Relaxed structures: amorphous Ga26Se74

A learned potential made each cell by melting and quenching, and DFT then relaxed it at 0 K.

A cell of the glass, with its volume free (Ga26Se74), relaxed in r2SCAN+rVV10:
100
Lattice="14.0368 0 0 0 14.0368 0 0 0 14.0368" pbc="T T T"
Se 6.982 2.23 0.364
Se 10.497 6.464 0.435
Ga 11.371 10.724 0.498
Se 2.339 11.599 0.497
Ga 5.118 0.57 0.696
Se 4.547 11.004 1.045
Se 13.699 4.5 1.05
Se 6.519 5.35 1.181
Se 9.332 13.637 1.607
Se 0.644 1.06 1.923
Ga 13.607 8.156 1.874
Se 11.441 2.693 2
Se 12.138 6.016 2.044
Se 1.82 7.514 2.085
Ga 2.106 13.254 2.211
Se 6.912 8.628 2.288
Se 7.636 3.287 2.356
Se 5.388 6.894 2.449
Se 3.358 4.115 2.521
Se 10.753 10.092 2.742
Ga 1.306 5.24 2.787
Se 4.272 0.235 2.93
Se 9.602 1.442 2.992
Ga 2.49 2.018 3.085
Se 7.08 12.016 3.449
Se 12.817 9.506 3.671
Se 8.64 5.949 3.982
Se 1.14 12.183 4.239
Ga 6.343 9.921 4.304
Se 3.947 9.497 4.391
Se 10.568 7.076 4.663
Se 9.058 12.095 4.714
Se 0.069 5.202 4.849
Se 12.381 0.796 5.05
Se 5.126 6.022 5.402
Se 2.336 1.69 5.524
Ga 2.884 11.293 5.641
Ga 0.51 0.057 5.654
Se 7.886 1.099 5.936
Ga 7.394 6.822 5.873
Se 7.645 9.193 6.106
Ga 1.224 3.723 6.263
Ga 3.928 7.942 6.284
Se 10.206 3.518 6.425
Se 11.674 11.539 6.542
Se 1.546 7.88 6.624
Ga 10.7 5.914 6.748
Se 4.45 12.642 6.694
Se 8.064 12.87 6.747
Se 6.176 2.168 7.037
Ga 11.902 1.852 7.115
Se 1.37 10.122 7.324
Se 3.243 4.586 7.402
Se 11.764 9.293 7.352
Se 0.48 13.184 7.874
Se 8.565 6.326 7.978
Se 12.616 6.438 7.995
Ga 10.266 12.73 8.068
Se 13.806 3.073 8.157
Se 5.202 8.754 8.274
Ga 9.012 3.941 8.527
Ga 4.505 11.131 8.497
Se 10.936 0.721 9.004
Ga 0.996 1.138 9.009
Se 7.119 2.615 9.137
Se 2.228 5.686 9.218
Se 3.348 1.844 9.509
Se 2.376 10.743 9.574
Se 9.205 11.115 9.606
Ga 11.194 9.692 9.677
Ga 11.727 5.829 10.102
Se 5.721 12.332 10.2
Se 10.428 3.875 10.447
Se 5.317 5.784 10.431
Ga 4.533 8.237 10.619
Se 13.029 10.972 10.6
Ga 2.38 3.794 10.694
Se 10.412 7.81 10.99
Se 0.547 0.777 11.423
Se 7.469 5.956 11.413
Se 3.791 12.285 11.548
Ga 3.005 0.581 11.598
Se 8.364 0.167 11.723
Se 13.56 5.973 11.67
Se 6.319 9.429 11.728
Se 11.959 12.78 11.712
Se 2.425 7.957 11.768
Ga 9.523 12.134 11.812
Se 0.373 3.167 11.899
Se 4.223 4.542 12.233
Ga 11.987 7.377 12.805
Se 7.018 7.588 13.031
Se 3.473 1.811 13.544
Se 3.031 6.471 13.47
Se 9.202 10.641 13.592
Ga 9.095 1.059 13.762
Se 10.773 2.812 13.796
Se 13.202 9.222 13.779
Se 5.933 12.5 13.888
Se 12.538 12.788 13.994

A cell of the glass, with its volume free (Ga26Se74), relaxed in r2SCAN+rVV10:
100
Lattice="14.2046 0 0 0 14.2046 0 0 0 14.2046" pbc="T T T"
Se 2.589 7.753 0.048
Se 3.568 10.463 0.017
Ga 4.835 6.796 0.136
Se 9.472 3.644 0.169
Se 4.724 12.731 0.36
Se 1.095 4.392 0.54
Se 5.047 4.452 0.492
Se 8.189 5.652 0.673
Se 7.403 0.752 0.843
Se 12.121 6.422 0.771
Se 10.585 12.55 0.828
Ga 11.716 8.875 1.03
Se 0.204 13.313 0.973
Se 12.246 2.411 1.34
Se 6.234 8.008 1.671
Se 0.195 1.119 2.058
Ga 10.022 6.435 2.054
Ga 12.537 12.244 2.122
Se 13.523 9.978 2.174
Ga 8.918 13.646 2.19
Ga 9.818 2.815 2.422
Se 1.74 4.572 2.739
Se 9.926 8.77 2.668
Se 7.562 11.543 2.712
Ga 5.377 12.653 2.757
Se 3.114 2.698 3.055
Se 6.302 4.262 3.605
Ga 5.783 6.698 3.622
Se 5.5 0.606 3.691
Se 3.894 11.012 3.679
Se 10.204 4.806 3.82
Se 9.399 1.056 3.892
Se 3.396 6.958 3.946
Ga 12.148 8.846 3.906
Se 13.218 6.808 4.313
Se 12.222 12.955 4.399
Ga 13.837 0.52 4.467
Se 12.632 2.504 5.005
Ga 4.355 3.669 4.969
Ga 8.079 4.89 5.141
Se 7.651 11.052 5.062
Se 1.802 0.372 5.31
Se 7.499 7.234 5.348
Ga 2.541 12.328 5.352
Ga 5.349 10.724 5.693
Se 0.241 3.724 5.793
Se 3.173 5.571 5.815
Se 1.147 10.471 5.793
Se 11.581 9.751 6.042
Ga 5.684 0.208 6.052
Ga 13.3 11.491 6.129
Ga 12.457 7.444 6.477
Se 4.566 2.28 6.916
Se 8.475 3.366 6.856
Se 4.528 8.872 6.947
Se 4.369 12.591 6.978
Se 7.841 0.139 7.144
Se 10.431 6.482 7.245
Ga 6.453 7.629 7.577
Se 12.661 13.046 7.819
Se 0.157 6.981 7.94
Se 11.381 3.782 7.963
Se 7.834 12.135 7.973
Ga 6.452 3.402 8.082
Se 13.706 4.219 8.092
Se 5.389 5.524 8.616
Se 11.135 1.548 8.857
Se 1.275 9.347 9.122
Ga 9.929 7.778 9.177
Se 7.783 8.755 9.175
Se 1.817 13.607 9.37
Se 11.554 9.479 9.623
Se 13.978 12.517 9.672
Ga 13.454 8.156 9.843
Se 1.391 1.647 9.92
Se 6.9 1.976 9.953
Se 2.892 7.943 10.033
Se 7.334 12.391 10.25
Se 4.063 10.942 10.492
Se 5.128 13.084 10.462
Se 10.11 2.277 10.815
Ga 5.355 5.212 11.035
Se 9.918 6.09 11.274
Se 2.906 4.77 11.422
Se 13.792 6.545 11.598
Se 6.526 3.34 11.889
Se 12.134 2.786 11.969
Ga 2.054 6.977 12.067
Se 5.921 7.349 12.135
Se 0.945 1.501 12.211
Se 2.542 11.193 12.25
Ga 11.655 6.99 12.67
Ga 8.264 7.068 12.754
Se 11.193 9.453 12.956
Se 7.753 13.877 13.002
Se 3.062 1.294 13.228
Se 8.847 9.373 13.189
Ga 3.165 3.63 13.579
Se 11.641 1.188 13.684
Se 6.762 11.852 13.691

A cell of the glass, with its volume free (Ga26Se74), relaxed in r2SCAN+rVV10:
100
Lattice="14.0602 0 0 0 14.0602 0 0 0 14.0602" pbc="T T T"
Se 7.011 1.399 0.135
Se 3.875 4.716 0.099
Se 0.424 3.414 0.359
Se 5.482 9.577 0.474
Se 9.169 0.439 0.695
Se 1.324 13.773 0.675
Se 6.314 7.372 1.17
Se 1.72 9.779 1.308
Se 12.57 10.755 1.276
Se 8.541 12.395 1.327
Se 4.039 6.576 1.392
Se 10.899 4.707 1.499
Se 3.483 2.996 1.817
Ga 0.377 1.548 1.877
Ga 0.548 11.942 1.946
Se 7.02 4.634 1.999
Se 3.945 9.635 2.239
Se 12.141 0.934 2.539
Se 0.767 6.263 2.678
Se 3.678 13.084 2.699
Se 11.298 7.787 2.853
Ga 9.158 4.621 3.114
Ga 12.398 5.655 3.109
Ga 0.745 8.611 3.349
Se 4.026 4.071 3.789
Se 12.602 9.531 3.793
Se 8.613 13.157 3.996
Se 5.023 11.854 4.191
Se 1.114 1.791 4.257
Se 0.477 11.948 4.315
Se 8.97 2.514 4.394
Ga 13.467 14.038 4.421
Ga 11.382 2.315 4.497
Ga 2.234 5.582 4.545
Ga 3.095 0.42 4.587
Se 5.309 1.492 4.733
Se 3.789 7.483 4.749
Se 8.759 10.981 4.725
Se 12.242 4.441 5.147
Se 9.239 6.126 5.146
Se 6.993 7.048 5.109
Se 2.238 9.194 5.153
Se 6.331 13.526 5.332
Se 11.618 0.254 5.895
Ga 8.95 4.017 6.428
Se 1.062 5.063 6.495
Se 9.931 11.147 6.747
Se 2.52 13.385 6.729
Se 5.441 10.349 6.949
Se 6.678 3.845 7.244
Se 8.581 0.668 7.274
Ga 6.547 6.32 7.359
Se 13.974 2.153 8.004
Se 10.682 3.612 7.999
Se 4.199 6.884 7.981
Ga 4.265 12.189 8.027
Se 8.304 12.522 7.963
Ga 12.705 0.15 8.116
Ga 2.761 4.844 8.093
Se 13.386 11.933 8.089
Ga 1.987 1.12 8.379
Se 3.899 2.644 8.394
Se 7 9.817 8.628
Se 8.291 6.548 8.97
Se 12.639 6.495 8.959
Se 0.264 8.125 9.053
Ga 9.588 1.865 9.173
Se 2.738 10.586 9.178
Se 5.484 13.701 9.365
Ga 7.419 4.414 9.591
Ga 0.863 11.986 9.846
Se 10.483 10.156 10.039
Se 11.175 0.248 10.085
Ga 9.691 12.386 10.062
Se 2.085 5.04 10.437
Ga 4.059 6.707 10.41
Se 1.631 0.089 10.574
Se 6.019 8.94 10.589
Se 7.96 2.435 10.775
Ga 3.89 3.388 10.766
Se 12.947 3.213 11.093
Se 5.636 5.063 11.231
Ga 12.548 5.662 11.2
Ga 4.089 10.285 11.192
Ga 3.991 13.828 11.267
Ga 0.677 8.309 11.393
Se 7.863 12.791 11.597
Se 10.246 5.135 11.858
Se 0.448 10.823 12.039
Se 9.225 7.182 12.077
Se 3.055 8.224 12.092
Ga 10.618 10.2 12.378
Se 4.117 1.818 12.506
Se 4.155 12.005 12.788
Se 13.658 6.868 12.887
Se 12.492 11.723 13.023
Se 8.428 11.126 13.123
Se 12.508 2.734 13.301
Se 10.602 8.197 13.706
Se 7.714 3.576 14.028

A cell of the glass, with its volume free (Ga26Se74), relaxed in r2SCAN+rVV10:
100
Lattice="14.0458 0 0 0 14.0458 0 0 0 14.0458" pbc="T T T"
Se 4.719 9.115 0.052
Se 13.772 4.779 0.344
Ga 1.247 6.702 0.25
Ga 8.486 10.14 0.403
Ga 2.509 1.578 0.545
Se 7.435 2.034 0.485
Se 7.391 12.296 0.466
Se 10.847 10.503 0.566
Ga 11.765 8.327 0.684
Se 10.551 14.036 0.764
Se 3.755 3.627 0.904
Ga 13.944 13.389 1.84
Se 7.494 8.586 1.948
Se 12.194 0.998 2.046
Se 10.026 3.926 2.186
Se 2.619 6.989 2.176
Se 2.083 0.252 2.515
Se 14.022 3.955 2.489
Se 0.276 9.756 2.498
Se 5.362 0.642 2.817
Se 12.869 7.926 2.867
Ga 4.822 2.973 3.039
Se 9.515 8.135 3.039
Se 6.688 4.438 3.409
Se 13.382 11.679 3.448
Se 3.845 10.136 3.53
Ga 8.395 2.724 3.589
Ga 1.684 5.339 3.585
Se 11.415 5.007 3.683
Se 7.488 0.501 3.8
Se 10.326 10.273 3.786
Ga 1.824 1.581 4.648
Se 3.16 3.609 4.688
Se 5.323 11.432 4.803
Se 1.979 10.097 4.999
Se 4.68 6.988 5.124
Se 13.558 2.189 5.167
Se 7.019 9.922 5.295
Se 9.533 2.419 5.737
Ga 6.472 5.491 5.663
Se 0.694 6.171 5.657
Ga 10.242 4.69 5.896
Se 8.707 6.461 6.01
Se 2.759 13.859 5.989
Se 10.146 10.104 6.101
Se 0.651 12.98 6.504
Se 6.314 0.548 6.749
Ga 14.041 4.076 6.723
Ga 2.934 6.939 6.758
Se 12.215 9.136 6.864
Se 2.482 9.326 7.105
Ga 7.618 2.515 7.263
Se 6.357 8.871 7.316
Ga 13.933 1.004 7.424
Se 6.085 4.262 7.612
Se 11.856 4.742 7.728
Se 1.329 2.76 8.199
Se 12.984 10.697 8.401
Se 11.958 0.632 8.634
Se 8.145 9.382 8.727
Se 2.776 5.715 8.761
Se 7.782 11.74 8.854
Se 5.628 0.291 9.013
Ga 11.188 2.801 9.184
Se 9.774 12.659 9.327
Se 8.801 2.174 9.369
Se 4.434 2.211 9.647
Se 1.706 13.097 10.157
Se 1.784 9.362 10.304
Se 8.989 5.994 10.461
Se 13.375 6.352 10.525
Ga 3.037 7.317 10.46
Se 12.018 10.176 10.494
Se 5.424 7.616 10.648
Se 5.05 11.573 10.933
Ga 2.839 0.901 11.072
Ga 8.152 3.753 11.079
Se 0.951 2.427 11.24
Ga 13.673 8.59 11.176
Se 5.656 3.829 11.373
Ga 2.748 11.372 11.431
Se 11.634 3.349 11.483
Ga 11.303 5.714 11.459
Se 10.056 12.29 11.948
Ga 5.764 9.625 12.007
Se 8.214 9.317 12.165
Se 7.716 12.843 12.27
Se 11.38 0.12 12.531
Se 2.73 5.932 12.491
Ga 8.425 6.954 12.646
Se 9.168 2.744 12.991
Ga 4.85 6.993 13.031
Se 4.111 0.472 13.112
Se 0.372 1.748 13.407
Ga 5.415 2.535 13.439
Se 0.296 12.895 13.481
Se 13.963 8.66 13.598
Se 6.694 5.601 13.667
Se 10.576 6.422 13.734
Se 2.218 11.58 13.824

A cell of the glass, with its volume free (Ga26Se74), relaxed in r2SCAN+rVV10:
100
Lattice="14.0285 0 0 0 14.0285 0 0 0 14.0285" pbc="T T T"
Ga 2.384 10.809 0.009
Ga 6.824 0.667 0.221
Se 11.418 4.452 0.37
Se 4.464 9.869 0.492
Se 0.2 3.079 0.653
Se 11.084 8.835 0.851
Ga 0.12 13.715 1.007
Se 1.754 1.398 1.191
Se 0.232 6.623 1.163
Se 7.959 10.72 1.566
Se 13.258 8.659 1.755
Se 5.297 13.797 1.795
Ga 5.668 11.438 1.902
Se 0.925 11.57 1.911
Se 10.597 3.051 2.148
Se 5.653 3.737 2.111
Se 5.925 7.288 2.339
Se 12.503 13.988 2.853
Se 8.873 12.282 3.094
Se 12.485 2.354 3.323
Se 3.758 3.207 3.398
Se 9.824 7.034 3.423
Se 2.35 12.925 3.55
Se 7.454 3.917 3.609
Ga 7.552 6.326 3.78
Ga 4.688 8.47 3.931
Se 2.323 8.804 3.865
Se 10.689 11.13 3.92
Se 2.889 5.312 3.995
Se 5.456 10.795 4.306
Ga 0.2 13.747 4.594
Se 12.546 4.996 4.74
Ga 3.059 10.887 4.732
Se 6.538 0.546 4.957
Se 0.155 6.518 5.326
Se 13.051 8.559 5.266
Ga 10.721 7.846 5.431
Se 4.302 0.335 5.697
Se 0.548 1.799 5.661
Se 9.653 10.109 5.849
Se 9.904 0.284 5.984
Se 7.245 7.374 6.047
Se 13.388 12.06 6.072
Se 9.189 3.779 6.264
Ga 3.78 5.404 6.252
Se 4.905 7.672 6.376
Se 5.333 3.643 6.533
Ga 11.314 4.662 6.853
Ga 7.744 0.146 6.97
Se 2.897 11.013 7.148
Ga 11.328 13.028 7.334
Ga 4.627 12.703 7.421
Se 1.758 0.923 7.489
Ga 8.477 5.699 7.454
Se 1.774 5.004 7.578
Se 6.915 11.927 7.568
Se 10.631 6.924 7.658
Ga 1.088 12.629 7.663
Se 10.693 10.73 7.9
Se 12.718 3.788 8.553
Ga 6.133 3.8 8.72
Se 0.55 8.422 8.729
Se 7.415 1.599 9.042
Se 12.381 0.204 9.12
Se 11.176 2.191 9.306
Ga 1.507 6.428 9.524
Se 3.883 13.753 9.492
Se 7.596 5.397 9.596
Se 7.376 8.988 9.64
Ga 7.675 11.333 9.878
Se 0.316 11.885 9.862
Se 4.111 4.092 10.316
Se 4.016 6.48 10.33
Se 3.871 9.671 10.295
Ga 1.507 9.777 10.372
Se 9.757 12.363 10.456
Ga 6.031 0.382 10.567
Se 1.047 1.855 10.981
Ga 4.105 11.854 11.081
Se 11.454 8.816 11.214
Se 0.366 5.598 11.434
Ga 0.834 13.603 11.526
Se 9.265 0.28 11.735
Se 9.847 7.186 11.678
Se 6.377 12.272 11.721
Se 7.838 8.371 11.853
Se 11.286 3.306 12.344
Ga 5.279 3.782 12.509
Se 5.096 1.405 12.562
Ga 13.365 2.113 12.609
Se 0.739 9.552 12.71
Se 2.779 12.869 12.839
Se 3.753 6.824 12.94
Ga 1.127 7.152 13.017
Se 12.886 13.672 13.014
Se 11.121 10.268 13.051
Se 7.383 4.635 13.173
Se 3.372 4.699 13.726
Se 8.927 13.466 13.905
Se 8.308 2.632 14.016

A cell of the glass, with its volume free (Ga26Se74), relaxed in r2SCAN+rVV10:
100
Lattice="14.1075 0 0 0 14.1075 0 0 0 14.1075" pbc="T T T"
Se 4.37 3.145 0.095
Se 11.13 3.389 0.106
Se 8.4 0.791 0.282
Ga 1.779 11.364 0.412
Se 11.931 7.444 0.618
Ga 10.651 -0.001 0.684
Ga 12.652 5.194 0.745
Ga 2.313 4.111 0.887
Se 6.404 6.058 0.858
Se 9.947 11.706 0.857
Se 5.395 8.239 0.995
Se 13.534 10.865 1.191
Se 1.455 7.308 1.379
Ga 2.109 0.264 1.831
Se 4.556 0.05 1.971
Se 5.053 2.427 2.207
Se 3.294 10.735 2.201
Se 12.165 0.638 2.344
Se 1.245 2.486 2.436
Se 2.813 5.789 2.558
Ga 13.093 12.624 2.88
Se 12.183 4.454 3.056
Se 6.159 5.413 3.138
Se 7.706 12.77 3.303
Se 1.173 8.797 3.399
Se 7.107 10.438 3.392
Se 9.063 9.321 3.538
Se 1.101 13.478 3.839
Se 8.726 2.699 3.995
Se 8.33 5.015 4.011
Se 13.258 7.703 4.062
Ga 5.582 13.487 4.132
Ga 2.559 11.622 4.286
Se 2.654 2.621 4.351
Se 13.828 5.46 4.367
Se 12.215 11.513 4.852
Se 10.53 13.096 5.204
Se 13.334 1.531 5.425
Se 5.489 1.437 5.462
Se 4.506 11.95 5.551
Se 0.972 10.401 5.73
Se 9.584 9.349 5.974
Ga 7.756 2.234 6.16
Se 1.082 2.758 6.231
Se 5.82 8.703 6.371
Se 8.559 11.269 6.598
Se 11.631 2.448 6.716
Se 2.456 8.825 6.676
Ga 10.812 0.176 7.313
Ga 4.318 0.49 7.391
Se 11.112 5.844 7.423
Se 13.457 5.881 7.442
Se 6.184 6.618 7.46
Se 1.965 13.713 7.586
Se 8.38 0.352 7.661
Se 7.836 3.933 7.808
Se 6.546 10.307 7.834
Se 12.628 9.326 8.221
Se 3.832 2.603 8.499
Se 4.274 6.225 8.753
Se 2.597 9.568 8.905
Ga 11.142 7.675 9.024
Se 5.633 13.306 8.992
Se 12.089 13.293 9.006
Ga 2.276 12 9.239
Ga 8.042 2.152 9.392
Se 13.5 2.649 9.442
Se 0.224 4.926 9.395
Se 8.91 8.699 9.475
Ga 2.494 1.027 9.615
Ga 0.177 9.532 9.895
Se 3.929 13.225 10.632
Se 0.464 11.77 10.714
Se 10.132 2.128 10.751
Ga 10.719 13.868 10.842
Ga 5.125 6.865 10.926
Se 5.461 9.22 11.04
Se 0.75 1.689 11.079
Se 11.103 6.332 11.096
Se 8.68 12.448 11.12
Se 6.485 1.907 11.176
Ga 9.488 10.172 11.328
Ga 8.787 7.152 11.412
Se 0.461 7.657 11.402
Se 7.107 5.548 11.492
Se 11.86 10.158 11.717
Se 3.417 6.019 12.429
Ga 8.397 2.36 12.496
Ga 12.425 7.842 12.471
Se 2.454 9.869 12.748
Se 12.139 13.895 12.823
Se 8.748 8.834 13.247
Ga 6.411 9.528 13.175
Ga 8.134 12.617 13.531
Se 0.442 4.454 13.56
Ga 11.966 11.601 13.622
Se 9.088 4.407 13.651
Ga 3.277 7.92 13.832
Se 1.657 13.622 13.776
Se 6 11.753 13.868
